Relaxed structures from a DFT study of Se on Si's site at the antiphase boundary on (110) in SiC (F-43m)

They can include metastable forms and reference structures, such as a clean host or a free molecule. Learned potentials proposed many of the starting structures, and made any amorphous part.

A guest at one site (C176SeSi175), relaxed in r2SCAN:
352
Lattice="6.1609 -8.7129 0 6.1609 8.7129 0 0 0 34.0665" pbc="T T T"
Si 4.613 -6.3 0.625
Si 7.709 -6.3 0.625
C 6.161 7.816 0.65
C 6.161 -5.238 0.674
Si 1.579 -1.996 0.675
Si 4.631 -1.978 0.667
Si 7.691 -1.978 0.667
Si 10.743 -1.996 0.675
C 3.086 -0.882 0.675
C 6.161 -0.88 0.678
C 9.235 -0.882 0.675
Si 4.625 2.383 0.668
Si 7.697 2.383 0.668
C 3.085 3.481 0.677
C 6.161 3.477 0.679
C 9.237 3.481 0.677
Se 6.161 -8.464 2.232
Si 3.088 -4.146 2.222
Si 6.161 -4.141 2.219
Si 9.234 -4.146 2.222
C 4.622 -3.061 2.204
C 7.699 -3.061 2.204
Si 3.131 0.185 2.22
Si 6.161 0.207 2.224
Si 9.191 0.185 2.22
C 1.617 1.333 2.192
C 4.627 1.301 2.206
C 7.695 1.301 2.206
C 10.705 1.333 2.192
Si 6.161 4.561 2.223
C 4.619 5.649 2.206
C 7.703 5.649 2.206
Si 1.581 -2.007 3.742
Si 4.63 -1.98 3.742
Si 7.692 -1.98 3.742
Si 10.741 -2.007 3.742
Si 4.626 2.381 3.744
Si 7.696 2.381 3.744
Si 4.612 -6.304 3.776
Si 7.71 -6.304 3.776
C 6.161 -5.244 3.771
C 3.085 -0.886 3.774
C 6.161 -0.885 3.776
C 9.237 -0.886 3.774
C 3.085 3.475 3.774
C 6.161 3.475 3.777
C 9.237 3.475 3.774
C 6.161 7.769 3.831
Si 3.084 -4.143 5.337
Si 6.161 -4.14 5.337
Si 9.238 -4.143 5.337
C 4.622 -3.065 5.254
C 7.7 -3.065 5.254
Si 3.088 0.211 5.332
Si 6.161 0.212 5.331
Si 9.234 0.211 5.332
C 1.54 1.288 5.251
C 4.621 1.293 5.253
C 7.701 1.293 5.253
C 10.781 1.288 5.251
Si 6.161 4.567 5.333
C 4.62 5.649 5.261
C 7.701 5.649 5.261
Si 6.161 -8.481 5.374
Si 4.62 -6.342 6.788
Si 7.701 -6.342 6.788
Si 1.544 -1.987 6.789
Si 4.622 -1.986 6.784
Si 7.699 -1.986 6.784
Si 10.777 -1.987 6.789
Si 4.622 2.369 6.783
Si 7.699 2.369 6.783
C 6.161 -5.247 6.909
C 3.081 -0.89 6.908
C 6.161 -0.889 6.909
C 9.241 -0.89 6.908
C 3.081 3.464 6.909
C 6.161 3.467 6.909
C 9.24 3.464 6.909
C 6.161 7.819 6.915
C 6.161 -4.563 8.397
C 3.081 -0.206 8.397
C 6.161 -0.206 8.397
C 9.241 -0.206 8.397
C 3.08 4.149 8.397
C 9.242 4.149 8.397
C 6.161 4.15 8.397
C 6.161 8.505 8.401
Si 4.62 -3.468 8.528
Si 7.701 -3.468 8.528
Si 1.541 0.887 8.531
Si 4.621 0.889 8.528
Si 7.7 0.889 8.528
Si 10.78 0.887 8.531
Si 4.621 5.243 8.53
Si 7.701 5.243 8.53
Si 6.161 -5.664 9.978
Si 3.081 -1.308 9.978
Si 6.161 -1.308 9.978
Si 9.241 -1.308 9.978
Si 3.081 3.048 9.978
Si 6.161 3.048 9.979
Si 9.241 3.048 9.978
Si 6.161 7.402 9.982
C 4.621 -2.389 10.052
C 7.701 -2.389 10.052
C 1.54 1.968 10.052
C 4.621 1.968 10.052
C 7.701 1.968 10.052
C 10.782 1.968 10.052
C 4.62 6.324 10.053
C 7.702 6.324 10.053
C 6.161 -4.567 11.528
C 3.08 -0.21 11.528
C 6.161 -0.21 11.528
C 9.241 -0.21 11.528
C 3.08 4.146 11.528
C 6.161 4.146 11.529
C 9.242 4.146 11.528
C 6.161 8.502 11.529
Si 4.621 -3.479 11.565
Si 7.701 -3.479 11.565
Si 1.54 0.877 11.566
Si 4.621 0.877 11.565
Si 7.701 0.877 11.565
Si 10.782 0.877 11.566
Si 4.62 5.233 11.566
Si 7.701 5.233 11.566
Si 6.161 -5.659 13.081
C 4.621 -2.39 13.097
C 7.701 -2.39 13.097
Si 3.081 -1.303 13.081
Si 6.161 -1.303 13.081
Si 9.241 -1.303 13.081
C 1.54 1.966 13.097
C 4.621 1.966 13.098
C 7.701 1.966 13.097
C 10.782 1.966 13.097
Si 3.08 3.054 13.081
Si 6.161 3.054 13.081
Si 9.241 3.054 13.081
C 4.621 6.323 13.098
C 7.701 6.323 13.098
Si 6.161 7.41 13.082
C 6.161 -4.567 14.624
Si 4.621 -3.477 14.631
Si 7.701 -3.477 14.631
C 3.08 -0.21 14.624
C 6.161 -0.21 14.624
C 9.241 -0.21 14.624
Si 1.54 0.879 14.632
Si 4.621 0.879 14.632
Si 7.701 0.879 14.632
Si 10.782 0.879 14.632
C 3.08 4.146 14.624
C 6.161 4.146 14.624
C 9.241 4.146 14.624
Si 4.621 5.236 14.632
Si 7.701 5.236 14.632
C 6.161 8.503 14.624
Si 6.161 -5.656 16.168
C 4.621 -2.388 16.168
C 7.701 -2.388 16.168
Si 3.08 -1.3 16.168
Si 6.161 -1.299 16.168
Si 9.241 -1.3 16.168
C 1.54 1.968 16.168
C 4.621 1.968 16.168
C 7.701 1.968 16.168
C 10.782 1.968 16.168
Si 3.08 3.057 16.168
Si 6.161 3.057 16.168
Si 9.241 3.057 16.168
C 4.621 6.325 16.168
C 7.701 6.325 16.168
Si 6.161 7.413 16.168
C 6.161 -4.565 17.712
Si 4.621 -3.475 17.705
Si 7.701 -3.475 17.705
C 3.08 -0.208 17.712
C 6.161 -0.208 17.712
C 9.241 -0.208 17.712
Si 1.54 0.881 17.705
Si 4.621 0.881 17.705
Si 7.701 0.881 17.705
Si 10.782 0.881 17.705
C 3.08 4.148 17.712
C 6.161 4.148 17.712
C 9.241 4.148 17.712
Si 4.621 5.238 17.705
Si 7.701 5.238 17.705
C 6.161 8.505 17.712
C 4.621 -2.386 19.239
C 7.701 -2.386 19.239
C 1.54 1.97 19.239
C 4.621 1.97 19.239
C 7.701 1.97 19.239
C 10.782 1.97 19.239
C 4.621 6.327 19.239
C 7.701 6.327 19.239
Si 6.161 -5.655 19.255
Si 3.08 -1.298 19.255
Si 6.161 -1.298 19.255
Si 9.241 -1.298 19.255
Si 3.08 3.058 19.255
Si 6.161 3.058 19.256
Si 9.241 3.058 19.255
Si 6.161 7.414 19.256
C 6.161 -4.561 20.807
Si 4.621 -3.474 20.772
Si 7.701 -3.474 20.772
C 3.08 -0.205 20.807
C 6.161 -0.204 20.807
C 9.241 -0.205 20.807
Si 1.54 0.882 20.772
Si 4.621 0.882 20.772
Si 7.701 0.882 20.772
Si 10.782 0.882 20.772
C 3.08 4.152 20.808
C 6.161 4.152 20.808
C 9.241 4.152 20.808
Si 4.621 5.239 20.772
Si 7.701 5.239 20.772
C 6.161 8.508 20.808
C 4.621 -2.382 22.285
C 7.701 -2.382 22.285
C 1.54 1.975 22.285
C 4.621 1.975 22.285
C 7.701 1.975 22.285
C 10.782 1.975 22.285
C 4.621 6.331 22.285
C 7.701 6.331 22.285
Si 6.161 -5.656 22.359
Si 3.08 -1.3 22.359
Si 6.161 -1.3 22.359
Si 9.241 -1.3 22.359
Si 3.08 3.057 22.359
Si 6.161 3.057 22.36
Si 9.241 3.057 22.359
Si 6.161 7.413 22.36
Si 4.621 -3.462 23.809
Si 7.701 -3.462 23.809
Si 1.54 0.895 23.809
Si 4.621 0.895 23.809
Si 7.701 0.895 23.809
Si 10.782 0.895 23.809
Si 4.621 5.251 23.81
Si 7.701 5.251 23.81
C 6.161 -4.555 23.939
C 3.08 -0.199 23.939
C 6.161 -0.199 23.939
C 9.241 -0.199 23.939
C 3.08 4.158 23.939
C 6.161 4.158 23.94
C 9.241 4.158 23.939
C 6.161 8.514 23.94
C 6.161 -5.241 25.425
C 3.08 -0.885 25.426
C 6.161 -0.885 25.426
C 9.241 -0.885 25.426
C 3.081 3.472 25.426
C 6.161 3.472 25.427
C 9.241 3.472 25.426
C 6.161 7.828 25.426
Si 4.62 -6.335 25.555
Si 7.701 -6.335 25.555
Si 1.54 -1.979 25.556
Si 4.621 -1.979 25.555
Si 7.701 -1.979 25.555
Si 10.781 -1.979 25.556
Si 4.621 2.378 25.556
Si 7.701 2.378 25.556
Si 6.161 -8.496 27.005
Si 3.08 -4.14 27.005
Si 6.161 -4.14 27.004
Si 9.242 -4.14 27.005
Si 3.081 0.216 27.005
Si 6.161 0.216 27.006
Si 9.241 0.216 27.005
Si 6.161 4.573 27.007
C 4.621 -3.059 27.08
C 7.701 -3.059 27.08
C 1.54 1.297 27.08
C 4.621 1.298 27.081
C 7.701 1.298 27.081
C 10.781 1.297 27.08
C 4.621 5.654 27.081
C 7.701 5.654 27.081
Si 4.62 -6.322 28.59
Si 7.701 -6.322 28.59
C 6.161 -5.236 28.557
Si 1.541 -1.966 28.593
Si 4.621 -1.967 28.592
Si 7.701 -1.967 28.592
Si 10.781 -1.966 28.593
C 3.081 -0.88 28.558
C 6.161 -0.88 28.559
C 9.241 -0.88 28.558
Si 4.621 2.39 28.593
Si 7.701 2.39 28.593
C 3.081 3.477 28.559
C 6.161 3.477 28.56
C 9.241 3.477 28.559
C 6.161 7.833 28.56
Si 6.161 -8.495 30.104
Si 3.08 -4.141 30.108
Si 6.161 -4.141 30.105
Si 9.242 -4.141 30.108
C 4.62 -3.055 30.126
C 7.701 -3.055 30.126
Si 3.082 0.214 30.108
Si 6.161 0.214 30.109
Si 9.239 0.214 30.108
C 1.541 1.302 30.125
C 4.621 1.301 30.128
C 7.701 1.301 30.128
C 10.781 1.302 30.125
Si 6.161 4.571 30.11
C 4.621 5.659 30.128
C 7.7 5.659 30.128
Si 4.617 -6.319 31.649
Si 7.704 -6.319 31.649
C 6.161 -5.234 31.652
Si 1.544 -1.966 31.657
Si 4.622 -1.968 31.657
Si 7.7 -1.968 31.657
Si 10.778 -1.966 31.657
C 3.081 -0.878 31.655
C 6.161 -0.878 31.655
C 9.241 -0.878 31.655
Si 4.622 2.388 31.66
Si 7.7 2.388 31.66
C 3.084 3.481 31.655
C 6.161 3.48 31.658
C 9.238 3.481 31.655
C 6.161 7.834 31.658
Si 6.161 -8.469 33.161
Si 3.082 -4.139 33.193
Si 6.161 -4.139 33.189
Si 9.24 -4.139 33.193
C 4.621 -3.057 33.197
C 7.701 -3.057 33.197
Si 3.088 0.212 33.193
Si 6.161 0.211 33.198
Si 9.233 0.212 33.193
C 1.544 1.301 33.192
C 4.622 1.3 33.2
C 7.7 1.3 33.2
C 10.777 1.301 33.192
Si 6.161 4.567 33.201
C 4.626 5.662 33.199
C 7.696 5.663 33.199

A guest at one site (C176SeSi175), relaxed in r2SCAN:
352
Lattice="6.1609 -8.7129 0 6.1609 8.7129 0 0 0 34.0665" pbc="T T T"
Si 4.574 -6.36 0.671
Se 7.701 -6.347 0.67
C 6.104 -5.211 0.679
Si 1.54 -1.984 0.672
Si 4.628 -1.978 0.672
Si 7.701 -1.973 0.672
Si 10.774 -1.978 0.672
C 3.081 -0.885 0.679
C 6.162 -0.884 0.679
C 9.24 -0.884 0.679
Si 4.667 2.353 0.671
Si 7.701 2.377 0.671
C 3.137 3.502 0.679
C 6.165 3.477 0.678
C 9.238 3.477 0.678
C 6.16 7.828 0.679
Si 6.118 -8.528 2.226
Si 3.076 -4.148 2.227
C 4.617 -3.06 2.205
C 7.701 -3.061 2.208
Si 3.123 0.184 2.226
Si 6.171 0.206 2.226
Si 9.231 0.206 2.226
C 4.626 1.295 2.209
C 7.701 1.297 2.207
C 10.776 1.295 2.209
Si 6.165 4.565 2.227
C 4.624 5.653 2.205
C 7.701 5.653 2.206
Si 6.157 -4.117 2.265
Si 9.246 -4.117 2.265
C 1.54 1.27 2.25
Si 4.613 -6.33 3.747
Si 1.54 -1.978 3.741
Si 4.624 -1.973 3.746
Si 10.778 -1.973 3.747
Si 4.628 2.383 3.747
Si 7.701 2.383 3.743
Si 7.701 -6.299 3.786
C 6.158 -5.238 3.779
Si 7.701 -1.968 3.751
C 3.077 -0.882 3.776
C 6.161 -0.884 3.776
C 9.241 -0.884 3.776
C 3.083 3.475 3.779
C 6.162 3.474 3.775
C 9.241 3.474 3.775
C 6.164 7.831 3.776
Si 6.156 -8.497 5.334
Si 3.079 -4.142 5.331
Si 6.159 -4.134 5.341
Si 9.244 -4.134 5.341
C 4.618 -3.06 5.255
C 7.701 -3.061 5.257
Si 3.085 0.216 5.334
Si 6.163 0.216 5.332
Si 9.24 0.216 5.332
C 1.54 1.29 5.253
C 4.621 1.295 5.255
C 7.701 1.295 5.254
C 10.781 1.295 5.255
Si 6.163 4.571 5.331
C 4.623 5.653 5.255
C 7.701 5.652 5.253
Si 4.619 -6.339 6.783
Si 7.701 -6.336 6.786
Si 1.54 -1.982 6.781
Si 4.62 -1.981 6.784
Si 7.701 -1.98 6.785
Si 10.782 -1.981 6.784
Si 4.623 2.374 6.783
Si 7.701 2.374 6.782
C 6.16 -5.243 6.91
C 3.08 -0.886 6.908
C 6.16 -0.886 6.909
C 9.242 -0.886 6.909
C 3.081 3.47 6.91
C 6.161 3.47 6.908
C 9.241 3.47 6.908
C 6.161 7.827 6.908
C 6.161 -4.558 8.397
C 3.081 -0.202 8.396
C 6.161 -0.202 8.397
C 9.241 -0.202 8.397
C 3.081 4.154 8.397
C 6.161 4.154 8.396
C 9.241 4.154 8.396
C 6.161 8.511 8.396
Si 4.62 -3.464 8.528
Si 7.701 -3.464 8.528
Si 1.54 0.89 8.528
Si 4.621 0.893 8.528
Si 7.701 0.893 8.527
Si 10.781 0.893 8.528
Si 4.621 5.249 8.528
Si 7.701 5.249 8.527
Si 6.161 -5.66 9.977
Si 3.081 -1.304 9.977
Si 6.161 -1.303 9.977
Si 9.241 -1.303 9.977
C 1.54 1.972 10.05
Si 3.081 3.053 9.977
Si 6.161 3.053 9.977
Si 9.241 3.053 9.977
Si 6.161 7.409 9.977
C 4.621 -2.384 10.051
C 7.701 -2.384 10.052
C 4.621 1.972 10.051
C 7.701 1.972 10.051
C 10.782 1.972 10.051
C 4.621 6.329 10.051
C 7.701 6.329 10.051
C 6.161 -4.563 11.528
C 3.081 -0.206 11.528
C 6.161 -0.206 11.528
C 9.241 -0.206 11.528
C 3.08 4.15 11.528
C 6.161 4.15 11.528
C 9.241 4.15 11.528
C 6.161 8.507 11.528
Si 4.621 -3.476 11.564
Si 7.701 -3.476 11.565
Si 1.54 0.881 11.564
Si 4.621 0.881 11.564
Si 7.701 0.881 11.564
Si 10.782 0.881 11.564
Si 4.621 5.237 11.564
Si 7.701 5.237 11.564
Si 6.161 -5.656 13.08
C 4.621 -2.387 13.097
C 7.701 -2.387 13.097
Si 3.081 -1.299 13.08
Si 6.161 -1.299 13.08
Si 9.241 -1.299 13.08
C 1.54 1.97 13.096
C 4.621 1.97 13.097
C 7.701 1.97 13.097
C 10.782 1.97 13.097
Si 3.081 3.057 13.08
Si 6.161 3.057 13.08
Si 9.241 3.057 13.08
C 4.621 6.326 13.097
C 7.701 6.326 13.097
Si 6.161 7.414 13.08
C 6.161 -4.564 14.624
Si 4.621 -3.475 14.631
Si 7.701 -3.475 14.631
C 3.081 -0.208 14.624
C 6.161 -0.208 14.624
C 9.241 -0.208 14.624
Si 1.54 0.882 14.631
Si 4.621 0.882 14.631
Si 7.701 0.882 14.631
Si 10.782 0.882 14.631
C 3.081 4.149 14.624
C 6.161 4.149 14.624
C 9.241 4.149 14.624
Si 4.621 5.238 14.631
Si 7.701 5.238 14.631
C 6.161 8.505 14.624
Si 6.161 -5.654 16.167
C 4.621 -2.386 16.168
C 7.701 -2.386 16.168
Si 3.081 -1.297 16.167
Si 6.161 -1.297 16.168
Si 9.241 -1.297 16.168
C 1.54 1.97 16.168
C 4.621 1.97 16.168
C 7.701 1.97 16.168
C 10.782 1.97 16.168
Si 3.081 3.059 16.167
Si 6.161 3.059 16.168
Si 9.241 3.059 16.168
C 4.621 6.327 16.168
C 7.701 6.327 16.168
Si 6.161 7.415 16.167
C 6.161 -4.563 17.711
Si 4.621 -3.474 17.704
Si 7.701 -3.474 17.704
C 3.081 -0.207 17.711
C 6.161 -0.207 17.711
C 9.241 -0.207 17.711
Si 1.54 0.882 17.704
Si 4.621 0.882 17.705
Si 7.701 0.882 17.705
Si 10.782 0.882 17.705
C 3.081 4.149 17.711
C 6.161 4.149 17.711
C 9.241 4.149 17.711
Si 4.621 5.239 17.704
Si 7.701 5.239 17.705
C 6.161 8.506 17.711
C 4.621 -2.386 19.239
C 7.701 -2.386 19.238
C 1.54 1.971 19.239
C 4.621 1.971 19.238
C 7.701 1.971 19.238
C 10.782 1.971 19.238
C 4.621 6.327 19.239
C 7.701 6.327 19.239
Si 6.161 -5.654 19.255
Si 3.08 -1.298 19.255
Si 6.161 -1.298 19.255
Si 9.241 -1.298 19.255
Si 3.081 3.058 19.255
Si 6.161 3.058 19.255
Si 9.241 3.058 19.255
Si 6.161 7.415 19.255
C 6.161 -4.561 20.807
Si 4.621 -3.474 20.771
Si 7.701 -3.474 20.771
C 3.08 -0.205 20.807
C 6.161 -0.205 20.807
C 9.241 -0.205 20.807
Si 1.54 0.882 20.771
Si 4.621 0.882 20.771
Si 7.701 0.882 20.771
Si 10.782 0.882 20.771
C 3.08 4.152 20.807
C 6.161 4.152 20.807
C 9.241 4.152 20.807
Si 4.621 5.239 20.771
Si 7.701 5.239 20.771
C 6.161 8.508 20.807
C 4.621 -2.382 22.285
C 7.701 -2.382 22.284
C 1.54 1.974 22.285
C 4.621 1.974 22.285
C 7.701 1.974 22.284
C 10.782 1.974 22.285
C 4.621 6.33 22.285
C 7.701 6.33 22.285
Si 6.161 -5.657 22.359
Si 3.08 -1.301 22.359
Si 6.161 -1.301 22.359
Si 9.241 -1.301 22.359
Si 3.081 3.055 22.359
Si 6.161 3.055 22.359
Si 9.241 3.055 22.359
Si 6.161 7.412 22.359
Si 4.62 -3.463 23.809
Si 7.701 -3.463 23.808
Si 1.54 0.893 23.809
Si 4.621 0.893 23.809
Si 7.701 0.894 23.809
Si 10.781 0.893 23.809
Si 4.621 5.25 23.809
Si 7.701 5.25 23.809
C 6.161 -4.557 23.939
C 3.08 -0.2 23.94
C 6.161 -0.2 23.939
C 9.241 -0.2 23.939
C 3.08 4.156 23.939
C 6.161 4.156 23.939
C 9.241 4.156 23.939
C 6.161 8.513 23.94
C 6.161 -5.243 25.426
C 3.08 -0.887 25.426
C 6.161 -0.887 25.426
C 9.241 -0.887 25.426
C 3.081 3.47 25.426
C 6.161 3.47 25.426
C 9.241 3.47 25.426
C 6.161 7.826 25.426
Si 4.62 -6.337 25.555
Si 7.701 -6.337 25.554
Si 1.54 -1.981 25.555
Si 4.621 -1.981 25.554
Si 7.701 -1.98 25.554
Si 10.782 -1.981 25.554
Si 4.621 2.376 25.555
Si 7.701 2.376 25.555
Si 6.16 -8.499 27.005
Si 3.08 -4.142 27.005
Si 6.16 -4.141 27.003
Si 9.242 -4.141 27.003
Si 3.081 0.214 27.005
Si 6.161 0.214 27.004
Si 9.241 0.214 27.004
Si 6.161 4.571 27.005
C 4.62 -3.061 27.08
C 7.701 -3.061 27.079
C 1.54 1.294 27.081
C 4.621 1.295 27.08
C 7.701 1.295 27.08
C 10.781 1.295 27.08
C 4.621 5.652 27.08
C 7.701 5.652 27.081
Si 4.619 -6.327 28.591
Si 7.701 -6.324 28.586
C 6.16 -5.239 28.558
Si 1.54 -1.971 28.593
Si 4.62 -1.969 28.59
Si 7.701 -1.969 28.589
Si 10.782 -1.969 28.59
C 3.08 -0.882 28.56
C 6.16 -0.883 28.558
C 9.242 -0.883 28.558
Si 4.622 2.386 28.591
Si 7.701 2.386 28.592
C 3.081 3.474 28.558
C 6.161 3.474 28.559
C 9.241 3.474 28.559
C 6.161 7.831 28.56
Si 6.156 -8.501 30.106
Si 3.079 -4.146 30.109
Si 6.159 -4.139 30.099
Si 9.243 -4.139 30.099
C 4.618 -3.058 30.126
C 7.701 -3.059 30.125
Si 3.085 0.212 30.106
Si 6.163 0.211 30.107
Si 9.239 0.211 30.107
C 1.54 1.294 30.127
C 4.621 1.298 30.127
C 7.701 1.297 30.127
C 10.781 1.298 30.127
Si 6.163 4.567 30.109
C 4.623 5.655 30.126
C 7.701 5.655 30.128
Si 7.701 -6.302 31.617
Si 4.613 -6.331 31.655
C 6.158 -5.238 31.653
Si 1.54 -1.979 31.661
Si 4.624 -1.974 31.656
Si 7.701 -1.969 31.652
Si 10.778 -1.974 31.656
C 3.077 -0.881 31.655
C 6.161 -0.883 31.655
C 9.241 -0.883 31.655
Si 4.628 2.382 31.655
Si 7.701 2.382 31.66
C 3.083 3.475 31.653
C 6.161 3.475 31.656
C 9.241 3.475 31.656
C 6.164 7.832 31.655
Si 6.118 -8.531 33.199
Si 3.076 -4.149 33.197
Si 6.156 -4.118 33.16
Si 9.246 -4.118 33.16
C 4.617 -3.06 33.201
C 7.701 -3.061 33.199
Si 3.123 0.182 33.199
Si 6.171 0.204 33.198
Si 9.231 0.204 33.198
C 1.54 1.266 33.157
C 4.626 1.294 33.197
C 7.701 1.296 33.199
C 10.776 1.294 33.197
Si 6.165 4.564 33.197
C 4.625 5.653 33.201
C 7.701 5.653 33.2
